Relaxed crystal structures

Cu4MnTe4 (C2/m), relaxed in r2SCAN:
{"group": "I2/m", "cell": {"a": 7.059, "b": 4.035, "c": 14.169, "beta": 90.22}, "sites": [["Mn", "2a", 0, 0, 0], ["Te", "4i", 0.332, 0, 0.1157], ["Te", "4i", 0.3336, 0, 0.6182], ["Cu", "4i", 0.3251, 0, 0.2988], ["Cu", "4i", 0.3435, 0, 0.7983]]}

Cu4MnTe4 (I-42m), relaxed in r2SCAN+U:
{"group": "I-42m", "cell": {"a": 5.937, "c": 12.043}, "sites": [["Cu", "4c", 0, 0.5, 0], ["Cu", "4e", 0, 0, 0.2304], ["Mn", "2a", 0, 0, 0], ["Te", "8i", 0.2332, 0.2332, 0.3716]]}

Cu4MnTe4 (C2/m), relaxed in r2SCAN+U:
{"group": "I2/m", "cell": {"a": 7.058, "b": 4.056, "c": 14.327, "beta": 89.96}, "sites": [["Mn", "2a", 0, 0, 0], ["Te", "4i", 0.3328, 0, 0.1176], ["Te", "4i", 0.3346, 0, 0.6204], ["Cu", "4i", 0.3239, 0, 0.2983], ["Cu", "4i", 0.3428, 0, 0.7988]]}

TaMnPd6 (P4/mmm), relaxed in r2SCAN:
{"group": "P4/mmm", "cell": {"a": 3.958, "c": 7.73}, "sites": [["Ta", "1a", 0, 0, 0], ["Mn", "1d", 0.5, 0.5, 0.5], ["Pd", "1c", 0.5, 0.5, 0], ["Pd", "1b", 0, 0, 0.5], ["Pd", "4i", 0, 0.5, 0.2439]]}
